Relaxed surfaces of GeVO2 (R-3m)

Miller indices refer to the conventional cell with roughly a = 3.0 Å, c = 19.4 Å. A slab's termination, or an adsorbate's site, needn't be the most stable one. Unless it was free, the lattice is the bulk crystal's, which may come from another functional.

A (0001) slab (4 Ge, 8 O and 4 V atoms, net moment 0.9 μB), relaxed in r2SCAN with the first 8 atoms held:
16
Lattice="2.8982 0 0 0.0002 5.1094 0 0 0 25.2696" pbc="T T F"
Ge 0 0.004 6.181
Ge 1.449 2.559 6.181
O 1.449 2.534 8.067
O 0 5.089 8.067
V 1.449 0.81 9.241
V 0 3.365 9.241
O 0 1.64 10.318
O 1.449 4.195 10.318
Ge 1.449 4.151 12.403
Ge 0 1.634 12.474
O 0 1.667 14.567
O 1.45 4.089 14.566
V 0.001 4.988 15.579
V 1.449 2.385 15.774
O 1.45 0.779 16.574
O 0 3.277 16.591

A (0001) slab with CO added as an adsorbate (1 C, 16 Ge, 33 O and 16 V atoms, net moment 3.8 μB), relaxed in r2SCAN with the first 32 atoms held:
66
Lattice="-5.7962 5.1094 0 -5.7966 -5.1094 0 0 0 25.2696" pbc="T T F"
O -8.695 -1.823 6.185
O -5.796 -1.823 6.185
O -2.898 -1.823 6.185
O -10.143 0.788 6.176
O -7.245 0.788 6.176
O -4.347 0.788 6.176
O -1.449 0.788 6.176
O -5.796 3.286 6.185
V -7.246 -2.727 6.993
V -4.348 -2.727 6.993
V -7.246 2.382 6.993
V -4.347 2.382 6.993
V -8.694 -0.105 7.178
V -5.796 -0.105 7.178
V -2.898 -0.105 7.178
V -5.796 5.004 7.178
O -5.797 -3.434 8.194
O -10.143 -1 8.207
O -7.245 -1 8.207
O -4.347 -1 8.207
O -1.449 -1 8.207
O -8.695 1.675 8.194
O -5.796 1.675 8.194
O -2.898 1.675 8.194
Ge -5.797 -3.489 10.318
Ge -10.144 -0.934 10.318
Ge -7.246 -0.934 10.318
Ge -4.347 -0.934 10.318
Ge -1.449 -0.934 10.318
Ge -8.695 1.621 10.318
Ge -5.796 1.621 10.318
Ge -2.898 1.621 10.318
O -5.791 -3.441 12.407
O -10.146 -0.882 12.405
O -4.351 -0.883 12.403
O -5.793 1.667 12.406
O -7.241 -0.936 12.474
O -1.444 -0.936 12.47
O -8.697 1.614 12.472
O -2.901 1.617 12.471
V -8.742 -1.752 13.503
V -2.946 -1.754 13.498
V -5.745 -1.735 13.51
V -10.192 0.819 13.513
V -7.198 0.801 13.506
V -4.396 0.819 13.511
V -1.401 0.801 13.503
V -5.744 3.372 13.509
O -7.237 -2.572 14.649
O -2.908 -0.022 14.641
O -7.237 2.539 14.645
O -4.352 -2.591 14.714
O -8.702 -0.017 14.654
O -5.788 -0.038 14.717
O -4.351 2.515 14.716
O -5.787 5.068 14.712
Ge -7.25 -2.565 16.527
Ge -8.693 -0.005 16.532
Ge -2.882 -0.035 16.523
Ge -7.251 2.571 16.524
Ge -4.338 -2.57 16.607
Ge -5.797 -0.022 16.607
Ge -4.34 2.532 16.608
Ge -5.812 5.066 16.606
C -1.73 0.093 19.26
O -1.738 1.097 19.782

A (0001) slab with CO added as an adsorbate (1 C, 16 Ge, 33 O and 16 V atoms, net moment 3.6 μB), relaxed in r2SCAN with the first 32 atoms held:
66
Lattice="-5.7962 5.1094 0 -5.7966 -5.1094 0 0 0 25.2696" pbc="T T F"
Ge -5.797 -5.105 6.181
Ge -7.246 -2.55 6.181
Ge -4.347 -2.55 6.181
Ge -8.695 0.004 6.181
Ge -5.796 0.004 6.181
Ge -2.898 0.004 6.181
Ge -7.245 2.559 6.181
Ge -4.347 2.559 6.181
O -7.246 -2.575 8.067
O -4.347 -2.575 8.067
O -8.695 -0.02 8.067
O -5.796 -0.02 8.067
O -2.898 -0.02 8.067
O -7.245 2.534 8.067
O -4.347 2.534 8.067
O -5.796 5.089 8.067
V -8.695 -1.744 9.241
V -5.796 -1.744 9.241
V -2.898 -1.744 9.241
V -10.144 0.81 9.241
V -7.245 0.81 9.241
V -4.347 0.81 9.241
V -1.449 0.81 9.241
V -5.796 3.365 9.241
O -5.797 -3.469 10.318
O -10.144 -0.914 10.318
O -7.245 -0.914 10.318
O -4.347 -0.914 10.318
O -1.449 -0.914 10.318
O -8.694 1.64 10.318
O -5.796 1.64 10.318
O -2.898 1.64 10.318
Ge -10.144 -0.956 12.395
Ge -7.246 -0.957 12.397
Ge -4.348 -0.957 12.395
Ge -1.449 -0.957 12.399
Ge -5.797 -3.474 12.471
Ge -8.694 1.635 12.472
Ge -5.797 1.635 12.471
Ge -2.899 1.635 12.472
O -5.796 -3.445 14.552
O -10.144 -1.025 14.555
O -7.246 -1.026 14.555
O -4.348 -1.025 14.554
O -1.45 -1.026 14.553
O -8.695 1.664 14.552
O -5.796 1.664 14.553
O -2.899 1.665 14.552
V -8.696 -0.124 15.571
V -5.796 -0.124 15.571
V -2.899 -0.123 15.568
V -5.796 4.987 15.568
V -7.246 -2.722 15.762
V -4.348 -2.724 15.762
V -7.245 2.384 15.761
V -4.348 2.386 15.762
O -8.695 -1.835 16.583
O -5.796 -1.835 16.583
O -2.899 -1.834 16.582
O -10.145 0.78 16.562
O -7.246 0.779 16.56
O -4.347 0.78 16.562
O -1.449 0.779 16.558
O -5.797 3.276 16.583
C -7.397 3.367 19.535
O -1.708 -0.624 19.624

A (0001) slab (16 Ge, 32 O and 16 V atoms, net moment 3.7 μB), relaxed in r2SCAN with the first 32 atoms held:
64
Lattice="-5.7962 5.1094 0 -5.7966 -5.1094 0 0 0 25.2696" pbc="T T F"
O -8.695 -1.823 6.185
O -5.796 -1.823 6.185
O -2.898 -1.823 6.185
O -10.143 0.788 6.176
O -7.245 0.788 6.176
O -4.347 0.788 6.176
O -1.449 0.788 6.176
O -5.796 3.286 6.185
V -7.246 -2.727 6.993
V -4.348 -2.727 6.993
V -7.246 2.382 6.993
V -4.347 2.382 6.993
V -8.694 -0.105 7.178
V -5.796 -0.105 7.178
V -2.898 -0.105 7.178
V -5.796 5.004 7.178
O -5.797 -3.434 8.194
O -10.143 -1 8.207
O -7.245 -1 8.207
O -4.347 -1 8.207
O -1.449 -1 8.207
O -8.695 1.675 8.194
O -5.796 1.675 8.194
O -2.898 1.675 8.194
Ge -5.797 -3.489 10.318
Ge -10.144 -0.934 10.318
Ge -7.246 -0.934 10.318
Ge -4.347 -0.934 10.318
Ge -1.449 -0.934 10.318
Ge -8.695 1.621 10.318
Ge -5.796 1.621 10.318
Ge -2.898 1.621 10.318
O -5.792 -3.441 12.406
O -10.146 -0.882 12.404
O -4.352 -0.881 12.403
O -5.792 1.666 12.405
O -7.242 -0.935 12.473
O -1.445 -0.935 12.469
O -8.698 1.613 12.472
O -2.902 1.616 12.471
V -8.743 -1.753 13.502
V -2.947 -1.753 13.498
V -5.746 -1.735 13.511
V -10.193 0.819 13.514
V -7.198 0.802 13.506
V -4.396 0.819 13.513
V -1.402 0.802 13.502
V -5.745 3.374 13.508
O -2.905 -0.02 14.648
O -7.238 2.54 14.645
O -7.237 -2.574 14.652
O -4.353 -2.593 14.714
O -8.703 -0.019 14.654
O -5.789 -0.039 14.718
O -4.352 2.515 14.715
O -5.791 5.069 14.714
Ge -7.25 -2.564 16.53
Ge -8.691 -0.008 16.532
Ge -2.891 -0.019 16.528
Ge -7.251 2.559 16.524
Ge -4.339 -2.572 16.606
Ge -5.8 -0.024 16.609
Ge -4.341 2.534 16.607
Ge -5.807 5.077 16.606

A (01-12) slab (10 Ge, 20 O and 10 V atoms), relaxed in r2SCAN with the first 12 atoms held:
40
Lattice="5.874 0 0 -0.0975 6.6487 0 0 0 25.3862" pbc="T T F"
O 0.04 6.102 10.801
O 2.977 6.102 10.801
O 1.581 1.321 12.15
O 4.518 1.321 12.15
V 0.145 0.061 12.693
V 3.082 0.061 12.693
Ge 1.564 3.385 12.693
Ge 4.501 3.385 12.693
O 1.547 5.45 13.236
O 4.484 5.45 13.236
O 0.152 0.669 14.585
O 3.089 0.669 14.585
O 1.49 2.598 7.311
O 4.427 2.598 7.311
Ge 1.495 4.444 7.821
Ge 4.432 4.444 7.821
V 0.032 1.467 7.929
V 2.969 1.467 7.929
O 1.526 0.234 8.338
O 4.463 0.234 8.338
O 0.059 2.011 9.79
O 2.996 2.011 9.79
V 1.558 0.732 10.245
V 4.495 0.732 10.245
Ge 0.06 4.106 10.278
Ge 2.997 4.106 10.278
Ge 0.131 2.664 15.108
Ge 3.068 2.664 15.108
V 1.571 6.039 15.141
V 4.508 6.039 15.141
O 0.133 4.76 15.596
O 3.07 4.76 15.596
O 1.602 6.537 17.049
O 4.539 6.537 17.049
V 0.16 5.304 17.457
V 3.097 5.304 17.457
Ge 1.634 2.326 17.565
Ge 4.571 2.326 17.565
O 1.639 4.173 18.075
O 4.576 4.173 18.075

A (01-18) slab (12 Ge, 24 O and 12 V atoms), relaxed in r2SCAN with the first 16 atoms held:
48
Lattice="5.874 0 0 2.7622 9.3265 0 0 0 23.6288" pbc="T T F"
O 4.33 5.319 10.752
O 7.267 5.319 10.752
Ge 2.917 2.014 10.946
Ge 5.854 2.014 10.946
V 2.829 6.677 10.946
V 5.766 6.677 10.946
O 4.266 8.036 11.141
O 7.203 8.036 11.141
O 2.9 3.491 12.488
O 5.837 3.491 12.488
Ge 1.487 0.186 12.682
Ge 4.424 0.186 12.682
V 4.337 4.849 12.682
V 7.274 4.849 12.682
O 2.836 6.208 12.877
O 5.773 6.208 12.877
O 4.217 9.16 7.286
O 7.154 9.16 7.286
V 2.873 1.06 7.599
V 5.81 1.06 7.599
O 1.39 2.377 7.675
O 4.327 2.377 7.675
Ge 2.861 5.67 7.677
Ge 5.798 5.67 7.677
O 2.856 7.08 8.947
O 5.793 7.08 8.947
Ge 1.39 3.718 9.111
Ge 4.327 3.718 9.111
V 4.283 8.525 9.15
V 7.22 8.525 9.15
O 2.954 0.526 9.463
O 5.891 0.526 9.463
O 1.45 1.674 14.166
O 4.387 1.674 14.166
V 2.883 3.002 14.479
V 5.82 3.002 14.479
Ge 2.84 7.809 14.518
Ge 5.777 7.809 14.518
O 1.373 4.447 14.682
O 4.31 4.447 14.682
V 1.531 1.14 16.03
V 4.468 1.14 16.03
Ge 4.305 5.857 15.952
Ge 7.242 5.857 15.952
O 2.839 9.15 15.954
O 5.776 9.15 15.954
O 2.949 2.367 16.343
O 5.886 2.367 16.343

A (1 0 -1 13) slab (10 Ge, 20 O and 10 V atoms, net moment 0.4 μB), relaxed in r2SCAN with the first 17 atoms held:
40
Lattice="2.8982 0 0 -1.4486 12.8696 0 0 0 28.7275" pbc="T T F"
Ge 1.45 11.069 11.814
O 0 7.773 12.379
O 0 3.71 12.524
V 0 5.742 12.452
Ge 1.449 0.414 13.089
V 1.45 7.955 13.726
O 1.45 9.987 13.654
O 1.449 5.924 13.799
Ge 0 2.628 14.364
O 0.001 12.201 14.929
V 0.001 10.169 15.001
O 0.001 8.137 15.073
Ge 1.449 4.841 15.639
O 0 1.545 16.204
O 1.45 10.351 16.348
V 1.45 12.383 16.276
Ge 0 7.055 16.913
O 1.45 11.328 7.633
Ge 0 4.267 8.162
O 1.449 0.843 8.628
V 0.001 11.813 8.553
Ge 1.45 6.422 9.358
O 0 3.284 9.785
V 0 1.16 9.871
O 1.45 11.993 10.039
Ge 0 8.819 10.73
O 1.449 5.528 11.029
O 1.449 1.448 11.247
V 1.449 3.453 11.196
O 1.449 3.81 17.438
V 1.449 1.792 17.597
O 0.001 12.551 17.692
Ge 1.45 9.384 18.032
O 0 6.125 18.686
O 0 2.023 18.78
V 0.001 4.054 18.828
Ge 0.001 11.549 19.291
O 1.45 4.39 20.067
V 1.452 6.266 20.159
O 0.003 6.771 21.071

A (0 1 -1 11) slab (16 Ge, 32 O and 16 V atoms), relaxed in r2SCAN with the first 22 atoms held:
64
Lattice="2.8982 0 0 -0.0006 22.5786 0 0 0 26.1861" pbc="T T F"
O 1.449 1.687 11.326
O 0 12.976 11.326
Ge 0 4.986 11.64
Ge 1.449 16.275 11.64
O 1.449 8.285 11.953
O 0 19.575 11.953
V 0 9.58 12.366
V 1.449 20.87 12.366
O 1.449 10.875 12.78
O -0.001 22.165 12.78
Ge 1.449 2.885 13.093
Ge 0 14.174 13.093
O 0 6.184 13.406
O 1.449 17.473 13.406
V 1.449 7.479 13.82
V 0 18.768 13.82
O 0 8.774 14.233
O 1.449 20.063 14.233
Ge 0 0.784 14.546
Ge 1.449 12.073 14.546
O 1.449 4.083 14.86
O 0 15.372 14.86
Ge 0 0.058 7.438
O 0 14.805 7.613
O 1.449 3.497 7.709
V 0 4.699 8.165
V 1.45 15.875 8.163
O 1.449 5.972 8.445
O 0.002 17.184 8.428
Ge 0 9.191 8.936
Ge 1.447 20.606 8.856
O 0 1.163 8.983
O 1.449 12.51 9.097
V 1.449 2.516 9.413
V 0 13.717 9.388
O 0 3.77 9.912
O 1.449 15.058 9.885
Ge 0.003 18.273 10.044
Ge 1.449 7.073 10.107
O 0 10.341 10.448
O 1.448 21.652 10.439
V 0 0.405 10.933
V 1.449 11.71 10.889
V 0 5.349 15.297
V 1.449 16.655 15.254
O 1.449 6.718 15.738
O 0 17.987 15.747
Ge 2.897 9.986 16.079
Ge 1.443 21.365 16.14
O 2.898 2 16.3
O 1.449 13.29 16.274
V 1.449 3.341 16.799
V 0 14.544 16.772
O 0 4.548 17.09
O 1.449 15.896 17.204
Ge 1.449 7.869 17.25
Ge 0.002 19.033 17.33
O 0 11.088 17.741
O 1.445 22.452 17.757
V 2.897 1.183 18.022
V 1.449 12.36 18.021
O 0 13.563 18.477
O 1.448 2.253 18.573
Ge 1.449 17.002 18.747

A (01-15) slab (12 Ge, 24 O and 12 V atoms), relaxed in r2SCAN with the first 18 atoms held:
48
Lattice="2.8982 0 0 -0.0002 15.3201 0 0 0 27.4109" pbc="T T F"
Ge 0 3.482 11.564
Ge 1.449 11.143 11.564
O 1.449 0.311 12.526
O 0 7.971 12.526
V 1.449 6.616 12.635
V 0 14.276 12.635
O 0 5.261 12.744
O 1.449 12.921 12.744
Ge 1.449 2.09 13.705
Ge 0 9.75 13.705
O 1.449 6.579 14.667
O 0 14.239 14.667
V 0 5.224 14.776
V 1.449 12.884 14.776
O 1.45 3.869 14.885
O 0 11.529 14.885
Ge 0 0.697 15.847
Ge 1.449 8.357 15.847
Ge 1.449 13.839 7.478
O 1.449 2.633 7.806
O 0 10.775 8.217
V 0 1.677 8.253
O 1.449 0.159 8.398
V 1.449 9.464 8.442
O 0 8.193 8.485
Ge 0 12.361 9.32
Ge 1.45 4.942 9.554
O 0 1.639 10.211
O 1.449 9.323 10.409
V 1.449 0.284 10.465
V 0 7.979 10.451
O 1.449 6.573 10.571
O 0 14.303 10.653
O 0 5.267 16.84
O 1.45 12.857 16.758
V 0 11.556 16.946
O 0 2.517 17.002
V 1.449 3.861 16.959
O 1.45 10.201 17.199
Ge 0 6.898 17.857
Ge 1.448 14.8 18.092
O 1.449 3.647 18.926
V 0 2.376 18.969
O 0.001 11.68 19.013
O 1.449 1.065 19.194
V 1.449 10.162 19.158
O 0 9.207 19.604
Ge 0.001 13.32 19.933

A (10-11) slab (12 Ge, 24 O and 12 V atoms), relaxed in r2SCAN with the first 22 atoms held:
48
Lattice="5.7964 0 0 1.4492 6.4896 0 0 0 29.7285" pbc="T T F"
O 1.45 3.218 12.048
O 4.348 3.218 12.048
Ge 1.449 1.103 12.336
Ge 4.348 1.103 12.336
O 2.899 5.478 12.624
O 5.797 5.478 12.624
V 1.45 4.532 13.6
V 4.348 4.532 13.6
O 2.899 3.586 14.576
O 5.797 3.586 14.576
Ge 2.899 1.471 14.864
Ge 5.797 1.471 14.864
O 1.45 5.845 15.152
O 4.348 5.845 15.152
V 2.899 4.899 16.128
V 5.797 4.899 16.128
O 1.45 3.953 17.105
O 4.348 3.953 17.105
Ge 1.45 1.838 17.392
Ge 4.348 1.838 17.392
O 2.899 6.213 17.68
O 5.797 6.213 17.68
O 5.799 4.183 7.397
Ge 1.431 0.413 7.751
O 2.879 5.034 7.78
V 1.393 3.999 8.524
V 4.39 4.033 8.521
O 2.909 2.916 9.256
O 5.782 2.879 9.559
Ge 2.997 0.901 9.764
Ge 5.691 0.962 9.805
O 1.419 5.055 10.098
O 4.376 5.098 10.102
V 2.897 4.155 11.045
V 5.794 4.159 11.11
V 1.452 5.272 18.618
V 4.348 5.276 18.683
O 2.87 4.334 19.627
O 5.827 4.376 19.631
Ge 5.901 1.979 19.923
Ge 2.798 2.04 19.965
O 0.014 0.063 20.17
O 2.887 0.026 20.473
V 2.855 5.398 21.208
V 5.852 5.433 21.204
O 4.367 4.398 21.949
Ge 4.364 2.528 21.978
O 1.446 5.248 22.332

A (02-21) slab (18 Ge, 36 O and 18 V atoms), relaxed in r2SCAN with the first 30 atoms held:
72
Lattice="5.874 0 0 -1.6248 12.8771 0 0 0 26.1612" pbc="T T F"
O -0.023 10.206 11.052
O 2.914 10.206 11.052
Ge -0.04 12.336 11.195
Ge 2.897 12.336 11.195
O 1.567 1.588 11.338
O 4.504 1.588 11.338
V 1.477 9.071 11.823
V 4.414 9.071 11.823
O 0.074 3.677 12.309
O 3.011 3.677 12.309
Ge 0.057 5.807 12.452
Ge 2.994 5.807 12.452
O 0.04 7.937 12.595
O 2.977 7.937 12.595
V 1.574 2.543 13.081
V 4.511 2.543 13.081
O 1.484 10.026 13.566
O 4.421 10.026 13.566
Ge -1.47 12.155 13.709
Ge 1.467 12.155 13.709
O 0.138 1.408 13.852
O 3.075 1.408 13.852
V 0.047 8.891 14.338
V 2.984 8.891 14.338
O 1.581 3.497 14.823
O 4.518 3.497 14.823
Ge 1.564 5.626 14.966
Ge 4.501 5.626 14.966
O 1.547 7.756 15.109
O 4.484 7.756 15.109
O 0.062 4.352 7.328
O 2.999 4.352 7.328
Ge 0.052 6.169 7.697
Ge 2.989 6.169 7.697
V 1.525 3.225 8.082
V 4.462 3.225 8.082
O 1.44 10.379 8.554
O 4.377 10.379 8.554
O 0.081 2.105 8.689
O 3.018 2.105 8.689
Ge -1.496 12.267 8.763
Ge 1.441 12.267 8.763
V -0.02 9.326 9.308
V 2.917 9.326 9.308
O 1.479 3.969 9.898
O 4.416 3.969 9.898
Ge 1.488 5.965 10.018
Ge 4.425 5.965 10.018
O 1.461 8.185 10.014
O 4.398 8.185 10.014
V 0.018 2.732 10.578
V 2.956 2.732 10.578
V 0.161 2.403 15.601
V 3.098 2.403 15.601
O 0.085 9.751 16.138
O 3.022 9.751 16.138
Ge 0.025 12.024 16.119
Ge 2.962 12.024 16.119
O 1.637 1.175 16.319
O 4.575 1.175 16.319
V 1.568 8.607 16.842
V 4.505 8.607 16.842
O 0.16 3.122 17.368
O 3.097 3.122 17.367
Ge 0.102 5.673 17.435
Ge 3.039 5.673 17.435
O 0.11 7.597 17.621
O 3.047 7.597 17.621
V 1.664 1.897 18.102
V 4.602 1.897 18.102
O 0.225 1.212 18.905
O 3.162 1.214 18.904

A (0 1 -1 11) slab (8 Ge, 16 O and 8 V atoms, net moment 0.6 μB), relaxed in r2SCAN with the first 12 atoms held:
32
Lattice="2.8982 0 0 1.4488 11.2893 0 0 0 25.8727" pbc="T T F"
V 2.898 0.392 10.913
O 1.449 1.687 11.326
Ge 2.898 4.986 11.64
O 1.449 8.285 11.953
V 2.898 9.58 12.366
O 1.449 10.875 12.78
Ge 1.449 2.885 13.093
O 2.898 6.184 13.406
V 1.449 7.479 13.82
O 2.898 8.774 14.233
Ge 2.898 0.784 14.546
O 1.449 4.083 14.86
Ge 2.898 0.033 7.423
O 1.45 3.433 7.678
V 2.899 4.626 8.143
O 1.45 5.918 8.404
Ge 2.897 9.298 8.849
O 2.899 1.133 8.969
V 1.449 2.482 9.41
O 2.899 3.731 9.897
Ge 1.452 6.987 10.039
O 2.898 10.345 10.433
V 2.898 5.335 15.314
O 1.449 6.718 15.736
Ge 2.897 10.001 16.062
O 2.898 1.953 16.293
V 1.449 3.302 16.798
O 2.898 4.511 17.091
Ge 1.449 7.888 17.237
O 2.898 11.111 17.699
V 2.898 1.114 18.015
O 1.449 2.183 18.56

A (01-15) slab (6 Ge, 12 O and 6 V atoms, net moment 0.1 μB), relaxed in r2SCAN with the first 8 atoms held:
24
Lattice="2.8982 0 0 1.449 7.66 0 0 0 26.4489" pbc="T T F"
O 2.898 1.704 11.564
V 1.449 0.349 11.673
O 1.449 6.654 11.782
Ge 2.898 3.482 12.744
O 1.449 0.311 13.705
V 1.449 6.616 13.814
O 2.898 5.261 13.923
Ge 1.449 2.09 14.885
O 2.905 4.382 7.332
O 2.896 1.86 7.443
V 1.451 3.065 7.551
Ge 2.907 5.997 8.34
O 1.451 3.05 9.441
V 2.899 1.671 9.518
O 1.45 0.396 9.698
Ge 1.452 4.965 10.638
O 1.449 6.606 15.867
V 2.898 5.194 15.986
O 1.449 3.836 16.222
Ge 2.897 0.531 16.935
O 2.898 5.274 18.08
V 1.449 3.757 18.186
O 2.898 2.77 18.623
Ge 2.897 6.929 18.99

A (11-23) slab (16 Ge, 32 O and 16 V atoms, net moment 2.4 μB), relaxed in r2SCAN with the first 22 atoms held:
64
Lattice="6.6494 0 0 1.4355 10.1174 0 0 0 25.8684" pbc="T T F"
O 1.519 4.965 11.284
O 2.236 10.023 11.284
V 2.083 1.466 11.521
V 2.801 6.525 11.521
O 3.365 3.026 11.758
O 4.083 8.085 11.758
Ge 5.429 2.753 12.227
Ge 6.147 7.812 12.227
O 0.844 2.48 12.697
O 1.562 7.539 12.697
V 2.126 4.04 12.934
V 2.844 9.099 12.934
O 2.69 0.542 13.171
O 3.408 5.6 13.171
Ge 4.755 0.269 13.641
Ge 5.472 5.327 13.641
O 0.887 5.054 14.111
O 1.605 10.113 14.111
V 1.451 1.556 14.348
V 2.169 6.614 14.348
O 2.733 3.116 14.585
O 3.451 8.174 14.585
O 3.416 7.317 6.892
O 3.809 0.121 7.343
V 4.061 8.803 7.504
Ge 5.736 0.019 7.824
Ge 6.738 5.312 8.437
O 2.938 9.871 8.459
O 1.925 5.01 8.559
V 3.247 6.447 8.638
V 2.894 1.263 8.754
O 3.987 2.869 8.95
O 4.661 7.965 9.02
Ge 5.812 2.484 9.282
Ge 6.91 7.868 9.251
O 1.622 2.262 9.815
O 2.152 7.524 9.849
V 2.754 3.913 10.02
O 3.923 5.571 10.223
V 3.448 9.028 10.208
O 3.363 0.373 10.42
Ge 5.354 0.106 10.816
Ge 6.241 5.254 11.01
Ge 5.378 7.885 14.859
Ge 4.83 2.915 15.052
O 6.82 2.649 15.449
O 7.696 7.568 15.646
V 1.522 4.111 15.66
V 2.216 9.226 15.849
O 2.818 5.615 16.019
O 1.912 0.76 16.054
Ge 4.372 0.538 16.587
Ge 4.71 5.271 16.618
O 6.958 5.174 16.849
O 6.197 0.153 16.918
V 0.64 1.758 17.114
V 1.723 6.692 17.23
O 3.045 8.129 17.31
O 2.031 3.268 17.41
Ge 4.881 7.827 17.431
Ge 4.447 3.003 18.044
V 0.909 4.336 18.364
O 6.375 2.901 18.525
O 1.553 5.822 18.977
